Relaxed structures from a DFT study of these cases:
- tricarbonyl(trimethylenemethane)ruthenium adsorbed on a full inhibitor layer of hexanethiol (bound by HexSH → C6H13S* + ½ H2; 5.7 per nm²) on bare Ru(0001)
- the reaction Ru(tmm)(CO)3 → Ru(tmm)(CO)2* + CO* (Ru(tmm)(CO)3 = tricarbonyl(trimethylenemethane)ruthenium) at a full inhibitor layer of hexanethiol (bound by HexSH → C6H13S* + ½ H2; 5.7 per nm²) on bare Ru(0001)
- the reaction [C6H13S]* + Ru(tmm)(CO)3 → [C6H13S]Ru(tmm)(CO)2* + CO (Ru(tmm)(CO)3 = tricarbonyl(trimethylenemethane)ruthenium) at a full inhibitor layer of hexanethiol (bound by HexSH → C6H13S* + ½ H2; 5.7 per nm²) on bare Ru(0001)
- the reaction Ru(tmm)(CO)3 → C7H5O3Ru* + H* (by C-H scission; Ru(tmm)(CO)3 = tricarbonyl(trimethylenemethane)ruthenium) at a full inhibitor layer of hexanethiol (bound by HexSH → C6H13S* + ½ H2; 5.7 per nm²) on bare Ru(0001)
- tricarbonyl(trimethylenemethane)ruthenium adsorbed on a full inhibitor layer of hexanethiol (bound by HexSH → C6H13S* + ½ H2; 5.7 per nm²), less one molecule per cell, on bare Ru(0001)
- the reaction Ru(tmm)(CO)3 → Ru(tmm)(CO)2* + CO* (Ru(tmm)(CO)3 = tricarbonyl(trimethylenemethane)ruthenium) at a full inhibitor layer of hexanethiol (bound by HexSH → C6H13S* + ½ H2; 5.7 per nm²), less one molecule per cell, on bare Ru(0001)
- the reaction Ru(tmm)(CO)3 → C7H5O3Ru* + H* (by C-H scission; Ru(tmm)(CO)3 = tricarbonyl(trimethylenemethane)ruthenium) at a full inhibitor layer of hexanethiol (bound by HexSH → C6H13S* + ½ H2; 5.7 per nm²), less one molecule per cell, on bare Ru(0001)
- the reaction [C6H13S]* + Ru(tmm)(CO)3 → [C6H13S]Ru(tmm)(CO)2* + CO (Ru(tmm)(CO)3 = tricarbonyl(trimethylenemethane)ruthenium) at a full inhibitor layer of hexanethiol (bound by HexSH → C6H13S* + ½ H2; 5.7 per nm²), less one molecule per cell, on bare Ru(0001)

They can include metastable forms and reference structures, such as a clean host or a free molecule. Learned potentials proposed many of the starting structures, and made any amorphous part.

A slab (C55H110O3Ru101S8), relaxed in r2SCAN+rVV10 with the first 50 atoms held:
277
Lattice="13.485 0 0 -6.7425 11.6784 0 0 0 32.5" pbc="T T F"
Ru 0 1.557 6
Ru 2.697 1.557 6
Ru 5.394 1.557 6
Ru 8.091 1.557 6
Ru 10.788 1.557 6
Ru -1.349 3.893 6
Ru 1.348 3.893 6
Ru 4.045 3.893 6
Ru 6.742 3.893 6
Ru 9.439 3.893 6
Ru -2.697 6.229 6
Ru 0 6.229 6
Ru 2.697 6.229 6
Ru 5.394 6.229 6
Ru 8.091 6.229 6
Ru -4.046 8.564 6
Ru -1.349 8.564 6
Ru 1.348 8.564 6
Ru 4.045 8.564 6
Ru 6.742 8.564 6
Ru -5.394 10.9 6
Ru -2.697 10.9 6
Ru 0 10.9 6
Ru 2.697 10.9 6
Ru 5.394 10.9 6
Ru 1.348 0.779 8.126
Ru 4.045 0.779 8.126
Ru 6.742 0.779 8.126
Ru 9.439 0.779 8.126
Ru 12.136 0.779 8.126
Ru 0 3.114 8.126
Ru 2.697 3.114 8.126
Ru 5.394 3.114 8.126
Ru 8.091 3.114 8.126
Ru 10.788 3.114 8.126
Ru -1.349 5.45 8.126
Ru 1.348 5.45 8.126
Ru 4.045 5.45 8.126
Ru 6.742 5.45 8.126
Ru 9.439 5.45 8.126
Ru -2.697 7.786 8.126
Ru 0 7.786 8.126
Ru 2.697 7.786 8.126
Ru 5.394 7.786 8.126
Ru 8.091 7.786 8.126
Ru -4.046 10.121 8.126
Ru -1.349 10.121 8.126
Ru 1.348 10.121 8.126
Ru 4.045 10.121 8.126
Ru 6.742 10.121 8.126
Ru -0.005 1.551 10.24
Ru 2.685 1.564 10.245
Ru 5.401 1.556 10.237
Ru 8.091 1.563 10.223
Ru 4.043 3.897 10.238
Ru 9.433 3.91 10.249
Ru 0.009 6.218 10.232
Ru 2.692 6.237 10.225
Ru 5.387 6.234 10.24
Ru -1.348 8.563 10.239
Ru 1.349 8.555 10.235
Ru 4.03 8.558 10.231
Ru 6.731 8.565 10.243
Ru -5.393 10.905 10.232
Ru -2.7 10.9 10.241
Ru 0.012 10.905 10.248
Ru 2.696 10.908 10.231
Ru 5.395 10.891 10.235
Ru 10.787 1.566 10.271
Ru -1.364 3.881 10.282
Ru 1.352 3.886 10.256
Ru 6.75 3.898 10.258
Ru -2.724 6.234 10.263
Ru 8.121 6.217 10.282
Ru -4.044 8.567 10.252
Ru 9.441 0.727 12.307
Ru 1.353 0.806 12.313
Ru 4.085 0.77 12.29
Ru 6.74 0.791 12.317
Ru 12.114 0.785 12.342
Ru 2.704 3.098 12.329
Ru 5.414 3.12 12.315
Ru 8.071 3.094 12.31
Ru 1.303 5.418 12.338
Ru 4.022 5.44 12.307
Ru -1.309 5.455 12.291
Ru 6.707 5.472 12.316
Ru -2.686 7.791 12.302
Ru 0.013 7.792 12.285
Ru 2.708 7.762 12.319
Ru 5.399 7.774 12.292
Ru 8.053 7.805 12.312
Ru -4.044 10.127 12.316
Ru -1.371 10.118 12.299
Ru 1.349 10.097 12.305
Ru 4.042 10.114 12.29
Ru 6.759 10.141 12.302
Ru 10.772 3.11 12.363
Ru -0.006 3.171 12.408
Ru 9.455 5.512 12.6
H -1.26 2.357 13.386
C 0.088 4.604 13.886
S -5.422 10.945 14.037
S 5.408 0.101 14.09
S 9.214 3.775 14.128
S 4.129 3.928 14.059
H -0.863 5.215 14.139
S 6.666 7.094 14.135
S 1.165 8.63 14.101
S 3.912 11.504 14.104
S -2.932 6.846 14.367
H 1.237 2.437 15.016
C 0.844 4.548 15.131
H -4.696 8.193 15.371
H 5.762 8.907 15.424
H -3.129 9.009 15.359
H 1.994 10.963 15.373
H 7.352 4.372 15.472
H 5.231 5.399 15.504
H 4.717 7.497 15.508
H -0.393 9.763 15.481
H 5.705 1.882 15.607
C 1.382 3.324 15.624
C 5.753 7.831 15.597
H -0.64 8.026 15.564
C -3.635 8.066 15.586
C 0.115 8.812 15.632
C 5.186 0.929 15.728
C 8.411 4.293 15.725
C 4.349 4.79 15.687
H 3.48 5.447 15.732
C 2.924 11.455 15.663
H 4.114 1.118 15.812
H 0.33 6.518 15.781
C -5.945 10.902 15.799
H 6.535 11.329 15.773
H 9.457 0.828 15.862
H 8.805 5.294 15.906
H 7.47 9.842 16.05
C 0.878 5.637 16.065
H 2.285 3.345 16.212
O 11.802 1.418 16.366
H 1.836 0.979 16.505
C -1.182 2.421 16.635
H 1.792 5.828 16.612
H 8.183 2.407 16.747
H 1.805 8.106 16.753
H 3.429 9.719 16.843
C 3.621 10.794 16.844
H 4.702 10.913 16.763
C -5.064 11.618 16.802
H 0.037 11.592 16.754
C 5.714 0.126 16.898
H 3.943 3.022 16.89
C 8.678 3.374 16.898
C 4.505 3.955 16.948
C 6.398 7.417 16.904
H 7.455 7.697 16.902
C 0.937 8.758 16.905
H -1.541 10.836 16.936
H -4.083 11.132 16.851
H 9.753 3.177 16.967
Ru -0.247 4.008 16.985
H 6.387 6.324 16.994
H -2.297 7.262 17.045
C -3.343 7.577 16.992
H 5.553 3.661 17.058
H 1.335 9.751 17.112
H 9.56 6.673 17.194
C -1.649 4.817 17.966
H -0.201 7.262 17.963
H -4.637 8.958 18.049
H -2.964 9.465 17.971
H 0.074 0.497 18.112
H 10.068 0.841 18.077
H 2.973 4.948 18.084
H 4.649 7.817 18.113
C 5.726 8.033 18.126
C 0.18 8.274 18.135
C -3.607 8.586 18.108
H 5.807 9.124 18.076
C 3.155 11.44 18.148
C 5.507 0.851 18.224
H 6.087 1.781 18.229
C 8.207 4.013 18.205
H 7.12 4.149 18.19
C 4.046 4.738 18.177
H 4.544 5.712 18.193
C -5.754 11.573 18.164
H 4.456 1.146 18.313
H 8.633 5.019 18.28
H -0.69 8.917 18.314
H 2.069 11.321 18.253
H -6.08 10.545 18.371
C 0.658 3.729 18.606
O -2.433 5.157 18.745
H 2.19 1.39 19.142
H 1.946 7.628 19.179
C 1.833 0.373 19.332
H 4.925 11.06 19.305
C 5.888 0.012 19.437
H 8.116 2.242 19.442
H 9.684 3.028 19.408
C 8.607 3.225 19.444
C 6.34 7.527 19.426
H 7.418 7.724 19.416
C 1.078 8.278 19.366
H -1.428 10.755 19.424
C 3.841 10.913 19.398
H -4.02 11.417 19.427
H 0.201 11.396 19.371
H 3.774 3.067 19.511
C 4.3 4.028 19.499
H 6.243 6.434 19.475
H -2.324 7.623 19.539
C -3.358 7.974 19.483
H 1.481 9.287 19.516
H 3.685 9.832 19.483
H 5.367 3.79 19.588
H -3.97 7.071 19.588
O 1.02 3.496 19.682
H 0.167 1.005 20.522
H -0.012 6.817 20.509
C 1.039 0.35 20.632
H 10.253 1.006 20.559
H 4.316 5.848 20.635
C 0.379 7.833 20.641
H 4.639 8.009 20.649
H -4.686 9.232 20.62
H 5.881 9.235 20.638
H -3.036 9.809 20.566
C 8.278 3.967 20.733
C 3.864 4.853 20.703
H 8.785 4.939 20.716
H 2.781 5.003 20.658
C 5.726 8.152 20.67
C -3.641 8.9 20.657
H 2.256 11.481 20.729
C 3.344 11.608 20.659
C 5.64 0.735 20.755
H 4.587 1.034 20.803
H 6.215 1.667 20.77
H 7.204 4.188 20.761
H -0.491 8.48 20.807
H -6.099 11.016 20.787
H 2.21 1.798 21.72
H 2.173 7.255 21.715
C 1.847 0.776 21.847
C 1.295 7.891 21.856
C 4 11.108 21.939
H 5.081 11.268 21.912
H 2.712 0.124 21.994
H 8.191 2.225 22.027
H 9.758 3.032 22.01
C 8.679 3.202 21.987
C 4.243 4.213 22.032
H 6.15 6.508 22.02
C 6.296 7.589 21.963
H 7.369 7.78 22.031
C -3.355 8.234 21.997
H 1.649 8.912 22.023
H -1.343 10.649 21.998
H 0.302 11.279 21.961
C -0.752 11.569 21.972
H 3.8 3.22 22.131
H 5.327 4.093 22.117
H -3.922 7.305 22.102
H -2.297 7.976 22.087
H 3.829 10.038 22.08
H 1.248 0.747 22.759
H 0.786 7.562 22.764
H 5.822 8.038 22.838
H -3.616 8.883 22.836
H 3.609 11.629 22.815
H 5.804 0.432 22.902
H 8.409 3.748 22.893
H 3.907 4.815 22.878

A slab (C55H110O3Ru101S8), relaxed in r2SCAN+rVV10 with the first 50 atoms held:
277
Lattice="13.485 0 0 -6.7425 11.6784 0 0 0 32.5" pbc="T T F"
Ru 0 1.557 6
Ru 2.697 1.557 6
Ru 5.394 1.557 6
Ru 8.091 1.557 6
Ru 10.788 1.557 6
Ru -1.349 3.893 6
Ru 1.348 3.893 6
Ru 4.045 3.893 6
Ru 6.742 3.893 6
Ru 9.439 3.893 6
Ru -2.697 6.229 6
Ru 0 6.229 6
Ru 2.697 6.229 6
Ru 5.394 6.229 6
Ru 8.091 6.229 6
Ru -4.046 8.564 6
Ru -1.349 8.564 6
Ru 1.348 8.564 6
Ru 4.045 8.564 6
Ru 6.742 8.564 6
Ru -5.394 10.9 6
Ru -2.697 10.9 6
Ru 0 10.9 6
Ru 2.697 10.9 6
Ru 5.394 10.9 6
Ru 1.348 0.779 8.126
Ru 4.045 0.779 8.126
Ru 6.742 0.779 8.126
Ru 9.439 0.779 8.126
Ru 12.136 0.779 8.126
Ru 0 3.114 8.126
Ru 2.697 3.114 8.126
Ru 5.394 3.114 8.126
Ru 8.091 3.114 8.126
Ru 10.788 3.114 8.126
Ru -1.349 5.45 8.126
Ru 1.348 5.45 8.126
Ru 4.045 5.45 8.126
Ru 6.742 5.45 8.126
Ru 9.439 5.45 8.126
Ru -2.697 7.786 8.126
Ru 0 7.786 8.126
Ru 2.697 7.786 8.126
Ru 5.394 7.786 8.126
Ru 8.091 7.786 8.126
Ru -4.046 10.121 8.126
Ru -1.349 10.121 8.126
Ru 1.348 10.121 8.126
Ru 4.045 10.121 8.126
Ru 6.742 10.121 8.126
Ru -0.005 1.551 10.238
Ru 2.686 1.567 10.243
Ru 5.399 1.555 10.23
Ru 8.09 1.566 10.236
Ru 4.044 3.898 10.237
Ru 9.435 3.907 10.242
Ru 0.011 6.218 10.237
Ru 2.695 6.236 10.224
Ru 5.386 6.233 10.241
Ru -1.348 8.562 10.228
Ru 1.349 8.555 10.234
Ru 4.03 8.561 10.23
Ru 6.73 8.564 10.239
Ru -5.392 10.906 10.233
Ru -2.699 10.897 10.243
Ru 0.012 10.903 10.248
Ru 2.696 10.908 10.233
Ru 5.394 10.891 10.234
Ru 10.789 1.566 10.267
Ru -1.359 3.883 10.282
Ru 1.353 3.888 10.258
Ru 6.754 3.901 10.254
Ru -2.72 6.232 10.276
Ru 8.123 6.217 10.286
Ru -4.046 8.57 10.258
Ru 9.448 0.73 12.303
Ru 1.35 0.803 12.311
Ru 4.084 0.763 12.285
Ru 6.757 0.809 12.314
Ru 12.119 0.787 12.334
Ru 2.707 3.091 12.328
Ru 5.416 3.117 12.301
Ru 8.063 3.102 12.319
Ru 1.31 5.42 12.342
Ru 4.028 5.44 12.316
Ru -1.297 5.461 12.302
Ru 6.705 5.481 12.321
Ru -2.687 7.816 12.309
Ru 0.014 7.799 12.283
Ru 2.706 7.762 12.321
Ru 5.396 7.777 12.282
Ru 8.047 7.81 12.314
Ru -4.049 10.129 12.325
Ru -1.369 10.137 12.305
Ru 1.351 10.1 12.307
Ru 4.041 10.122 12.292
Ru 6.761 10.146 12.295
Ru 10.779 3.111 12.373
Ru 0.002 3.173 12.402
Ru 9.471 5.529 12.593
H -1.278 2.373 13.381
C 0.154 4.572 13.908
S 4.168 3.903 14.047
S 9.292 3.768 14.079
S 6.617 7.076 14.145
S 1.205 8.608 14.091
S -5.47 10.964 14.063
S 3.883 11.506 14.119
S -1.369 11.674 14.066
H -0.764 5.21 14.183
S -2.981 6.836 14.346
H 1.179 2.272 14.992
C 0.931 4.412 15.14
H -4.357 8.648 15.208
H 5.322 8.747 15.317
H 1.889 10.979 15.302
H 4.562 7.165 15.409
C 5.508 7.694 15.537
H -0.532 7.761 15.51
H -0.487 9.512 15.478
C 1.397 3.145 15.599
H 5.529 5.036 15.583
H 7.998 4.985 15.612
C -3.974 7.721 15.638
C 0.129 8.623 15.616
C 2.807 11.476 15.622
H 6.329 11.521 15.607
C 4.611 0.022 15.743
H 3.931 0.875 15.745
C 4.587 4.508 15.741
C -6.252 10.923 15.738
H 9.329 0.85 15.799
C 8.88 4.358 15.778
H 0.659 6.418 15.83
H 8.666 7.067 15.845
H -2.734 10.789 15.761
H 3.805 5.242 15.941
H 6.944 9.88 15.873
H 9.725 4.991 16.057
C 1.105 5.475 16.086
H 2.322 3.107 16.153
O 11.583 1.525 16.423
H 7.899 2.574 16.499
H 2.044 5.549 16.622
H 1.66 0.755 16.741
C -1.247 2.445 16.662
H 3.991 2.679 16.759
C 8.641 3.306 16.836
H 1.828 8.004 16.772
H -2.508 8.819 16.783
H 3.298 9.746 16.8
C 3.458 10.826 16.83
H -0.406 10.945 16.792
H 4.537 10.98 16.811
C 5.604 0.071 16.887
H 6.173 1.005 16.851
H 5.692 3.062 16.889
C 4.694 3.507 16.88
C 6.154 7.464 16.886
C -3.138 7.929 16.895
C 0.925 8.608 16.909
C -5.406 11.4 16.898
H 9.57 2.764 17.017
Ru -0.154 3.925 17.003
H 6.483 6.421 16.969
H -2.449 7.089 17.011
H 7.064 8.065 16.957
H -4.507 10.783 16.978
H 1.266 9.617 17.139
H -0.283 7.085 17.825
C -1.563 4.791 17.913
H 4.335 7.207 18.031
H 4.951 8.847 18.017
H 9.845 0.833 18.097
C 8.192 3.998 18.129
H 7.118 4.207 18.088
C 5.258 7.8 18.074
C 0.143 8.055 18.095
H -4.676 8.889 18.084
H 1.807 11.34 18.135
C 2.901 11.436 18.115
H 13.183 0.329 18.154
C 4.409 4.222 18.201
H 3.398 4.648 18.157
H 8.688 4.971 18.196
H 8.846 7.143 18.205
C -3.996 8.03 18.156
H -2.486 10.713 18.194
C -6.205 11.304 18.196
C -1.866 11.616 18.22
H 4.176 0.771 18.339
H 5.089 5.075 18.297
H -0.7 8.714 18.324
H 6.836 10.302 18.276
C 0.788 3.592 18.602
O -2.43 5.146 18.597
H 1.872 7.245 19.081
C 1.012 7.881 19.334
H -0.297 10.66 19.342
H 6.478 0.731 19.425
H 1.835 0.889 19.361
H 8.002 2.256 19.397
H 3.774 2.561 19.413
H 9.596 2.986 19.389
C 8.525 3.22 19.393
C 4.52 3.361 19.449
H 6.377 6.529 19.414
C 5.982 7.556 19.395
H 6.862 8.206 19.44
H 3.259 9.773 19.429
C 3.479 10.845 19.39
H 4.573 10.931 19.37
C -0.941 11.546 19.427
C -5.377 11.581 19.442
H 5.505 2.875 19.483
H -2.498 7.281 19.493
C -3.201 8.116 19.452
H -2.591 9.026 19.462
H -4.558 10.854 19.506
H 1.427 8.852 19.636
O 1.204 3.334 19.653
H -0.177 6.318 20.208
C 0.266 7.273 20.514
H -0.276 0.582 20.643
H 9.95 0.911 20.606
H 8.726 4.956 20.627
H 4.222 7.173 20.572
H 8.733 7.219 20.631
C 5.123 7.794 20.629
H 4.777 8.829 20.625
H 1.842 11.497 20.612
C 2.937 11.529 20.639
C 8.191 4 20.658
C 4.309 4.184 20.714
H 7.123 4.246 20.661
H 3.318 4.646 20.665
H 5.031 5.006 20.724
C -4.081 8.083 20.695
H -4.734 8.965 20.71
H -2.434 10.686 20.708
C -6.209 11.524 20.716
C -1.701 11.498 20.746
H -0.571 7.926 20.782
H 6.79 10.542 20.784
H 4.459 0.739 20.858
H 1.982 6.383 21.495
C 1.158 7.062 21.729
H 1.813 1.097 21.928
C 8.551 3.255 21.935
C 5.866 7.522 21.931
H -0.228 10.374 21.876
C 3.43 10.917 21.942
C 1.353 0.107 21.971
H 6.669 0.445 22.038
H 8.04 2.29 21.985
H 3.678 2.593 22.046
H 9.625 3.058 21.983
C 4.436 3.378 21.997
H 6.253 6.499 21.964
H -2.676 7.101 22.019
C -3.287 8.007 21.992
H 6.719 8.196 22.042
H 3.131 9.869 22.025
H 4.521 10.953 22.009
C -0.795 11.307 21.954
H 5.417 2.897 22.066
H 1.595 8.008 22.062
H -2.612 8.861 22.098
H -4.587 11.05 22.079
H 0.605 6.635 22.567
H 8.276 3.826 22.824
H 5.216 7.662 22.797
H 3.026 11.447 22.807
H 0.737 0.064 22.871
H 4.313 4.012 22.878
H -3.945 7.995 22.863
H -1.368 11.274 22.883

A slab (C48H104Ru100S8), relaxed in r2SCAN+rVV10 with the first 50 atoms held:
260
Lattice="13.485 0 0 -6.7425 11.6784 0 0 0 30" pbc="T T F"
Ru 0 1.557 6
Ru 2.697 1.557 6
Ru 5.394 1.557 6
Ru 8.091 1.557 6
Ru 10.788 1.557 6
Ru -1.349 3.893 6
Ru 1.348 3.893 6
Ru 4.045 3.893 6
Ru 6.742 3.893 6
Ru 9.439 3.893 6
Ru -2.697 6.229 6
Ru 0 6.229 6
Ru 2.697 6.229 6
Ru 5.394 6.229 6
Ru 8.091 6.229 6
Ru -4.046 8.564 6
Ru -1.349 8.564 6
Ru 1.348 8.564 6
Ru 4.045 8.564 6
Ru 6.742 8.564 6
Ru -5.394 10.9 6
Ru -2.697 10.9 6
Ru 0 10.9 6
Ru 2.697 10.9 6
Ru 5.394 10.9 6
Ru 1.348 0.779 8.126
Ru 4.045 0.779 8.126
Ru 6.742 0.779 8.126
Ru 9.439 0.779 8.126
Ru 12.136 0.779 8.126
Ru 0 3.114 8.126
Ru 2.697 3.114 8.126
Ru 5.394 3.114 8.126
Ru 8.091 3.114 8.126
Ru 10.788 3.114 8.126
Ru -1.349 5.45 8.126
Ru 1.348 5.45 8.126
Ru 4.045 5.45 8.126
Ru 6.742 5.45 8.126
Ru 9.439 5.45 8.126
Ru -2.697 7.786 8.126
Ru 0 7.786 8.126
Ru 2.697 7.786 8.126
Ru 5.394 7.786 8.126
Ru 8.091 7.786 8.126
Ru -4.046 10.121 8.126
Ru -1.349 10.121 8.126
Ru 1.348 10.121 8.126
Ru 4.045 10.121 8.126
Ru 6.742 10.121 8.126
Ru 2.695 1.565 10.249
Ru 5.398 1.559 10.249
Ru 8.09 1.559 10.239
Ru 4.042 3.888 10.232
Ru 9.435 3.904 10.239
Ru -2.712 6.225 10.237
Ru 2.699 6.227 10.239
Ru 5.392 6.233 10.239
Ru -1.345 8.562 10.218
Ru 1.353 8.552 10.234
Ru 4.044 8.562 10.23
Ru 6.734 8.564 10.239
Ru -5.395 10.91 10.24
Ru 5.4 10.896 10.248
Ru 0.001 1.565 10.257
Ru 10.787 1.565 10.261
Ru -1.358 3.9 10.285
Ru 1.346 3.886 10.256
Ru 6.747 3.894 10.259
Ru -0.003 6.223 10.251
Ru 8.128 6.213 10.288
Ru -4.046 8.569 10.251
Ru -2.7 10.899 10.252
Ru 0.013 10.895 10.254
Ru 2.699 10.897 10.255
Ru 9.467 0.735 12.3
Ru 1.346 0.801 12.332
Ru 4.085 0.752 12.302
Ru 6.765 0.792 12.319
Ru 12.13 0.824 12.321
Ru 0.015 3.13 12.305
Ru 5.413 3.116 12.325
Ru 8.068 3.089 12.312
Ru 10.835 3.111 12.341
Ru -1.285 5.434 12.325
Ru 1.32 5.427 12.281
Ru 4.034 5.444 12.305
Ru 6.716 5.472 12.317
Ru -2.673 7.804 12.282
Ru 0.02 7.788 12.289
Ru 2.73 7.752 12.324
Ru 5.407 7.768 12.287
Ru 8.058 7.807 12.314
Ru -4.042 10.111 12.322
Ru -1.369 10.125 12.307
Ru 1.355 10.11 12.319
Ru 4.054 10.127 12.31
Ru 6.761 10.138 12.308
Ru 2.658 3.105 12.351
Ru 9.474 5.474 12.566
S 4.032 3.919 14.024
S 9.289 3.709 14.087
S 6.714 7.064 14.133
S 1.37 8.457 14.055
S -5.523 10.995 14.106
S -1.377 11.619 14.079
S 3.957 11.588 14.133
S -2.728 6.611 14.198
H 5.405 8.776 15.235
H -3.761 8.467 15.337
H 0.449 6.686 15.37
H 2.097 10.83 15.426
H 7.988 5.097 15.484
H 4.733 7.166 15.474
C 5.655 7.751 15.514
H -0.007 0.704 15.618
H 9.069 0.9 15.577
C -3.576 7.435 15.642
C 0.694 7.726 15.612
C 2.835 11.614 15.614
C 8.696 4.302 15.736
H 3.149 5.291 15.729
H 8.943 6.941 15.736
H -2.85 10.668 15.663
C -6.355 11.371 15.732
C 3.918 4.514 15.763
H -0.247 8.263 15.761
H 6.286 10.68 15.779
C -2.118 11.475 15.755
H 4.082 0.731 15.912
H 4.886 4.98 15.97
H 7.248 2.742 16.056
H 9.573 4.736 16.224
H 2.694 2.885 16.436
C 8.04 3.256 16.614
H 2.51 7.241 16.663
H -0.552 10.303 16.664
C 3.575 3.443 16.777
C 6.366 7.633 16.848
C 1.612 7.852 16.809
H 2.06 0.316 16.941
H 6.352 0.355 16.914
H 8.776 2.5 16.907
H 4.403 2.727 16.855
H -2.216 6.362 16.925
H 6.91 6.682 16.882
C -2.758 7.316 16.916
H -1.989 8.096 16.939
H 7.127 8.417 16.932
H 1.96 8.886 16.903
H -4.944 10.259 16.914
H 4.128 10.445 16.86
C -5.462 11.226 16.948
C -1.122 11.217 16.87
C 3.602 11.407 16.903
H 11.12 0.499 16.994
H 6.661 4.604 17.58
C 7.479 3.931 17.867
H 2.484 4.802 18.03
H 0.505 6.414 17.971
H 4.695 6.861 17.953
C 5.423 7.679 18.044
H 4.832 8.604 18.034
C 3.3 4.077 18.137
H 9.104 6.62 18.135
C 0.882 7.439 18.083
H -2.577 10.267 18.142
H 1.939 10.659 18.067
C 2.705 11.442 18.138
H 8.898 0.711 18.162
C -3.62 7.409 18.169
H -0.009 8.069 18.195
H -4.176 8.355 18.172
H 6.397 10.581 18.2
C -1.864 11.1 18.2
C -6.277 11.319 18.238
H 4.265 0.322 18.337
H -0.025 0.622 18.288
H 8.258 4.574 18.297
H 4.18 4.656 18.447
H 6.148 2.387 18.588
H 2.057 2.512 18.934
C 6.991 2.987 18.956
H 7.787 2.275 19.208
C 2.943 3.087 19.234
H 6.82 6.668 19.326
H 2.553 6.827 19.299
C 1.722 7.54 19.348
H -0.388 10 19.332
H 3.756 2.357 19.352
H -2.208 6.374 19.424
C 6.169 7.551 19.366
H 2.184 8.534 19.4
H -4.941 10.129 19.434
H 4.049 10.337 19.407
C -0.979 10.921 19.426
C 3.482 11.277 19.438
H 6.492 0.061 19.478
H 10.976 0.395 19.518
C -2.819 7.286 19.458
H -2.108 8.118 19.525
H 6.841 8.41 19.489
C -5.459 11.094 19.503
H 2.075 0.172 19.578
H 5.755 4.418 19.983
C 6.58 3.736 20.219
H 1.881 4.51 20.438
H 4.608 6.561 20.45
H 7.414 4.375 20.535
H 0.426 6.309 20.542
C 2.68 3.772 20.57
H 9.113 6.402 20.649
C 0.904 7.294 20.609
C 5.251 7.44 20.574
H 0.08 8.016 20.644
H 4.571 8.3 20.596
H 1.858 10.481 20.596
H 8.763 0.539 20.702
C -3.695 7.263 20.703
H -4.344 8.147 20.699
H -2.52 10.063 20.659
H 6.377 10.376 20.681
C -1.792 10.881 20.715
C 2.598 11.285 20.678
H 4.352 0.119 20.781
H -0.068 0.41 20.848
C -6.306 11.118 20.77
H 3.572 4.339 20.862
H 5.37 2.148 21.063
H 1.412 2.232 21.411
C 6.183 2.815 21.362
H 7.025 2.189 21.666
C 2.306 2.801 21.678
H 3.11 2.083 21.86
H 6.659 6.464 21.901
H 2.519 6.637 21.9
C 6.005 7.341 21.891
C 1.723 7.386 21.888
H -2.259 6.327 22.03
C -2.895 7.216 21.997
H 2.196 8.368 21.979
H -0.364 9.81 21.955
H -5.014 9.875 21.992
H 3.961 10.206 21.977
C -0.944 10.737 21.97
C -5.498 10.855 22.033
C 3.381 11.133 21.974
H 10.829 0.28 22.105
H -2.243 8.088 22.085
H 6.634 8.221 22.051
H -0.235 11.562 22.06
H 5.849 3.375 22.238
H -4.71 11.6 22.158
H 2.105 3.318 22.619
H 5.323 7.26 22.74
H 1.104 7.232 22.775
H 2.722 11.115 22.844
H -3.544 7.196 22.874
H -1.562 10.727 22.871
H -6.126 10.878 22.926
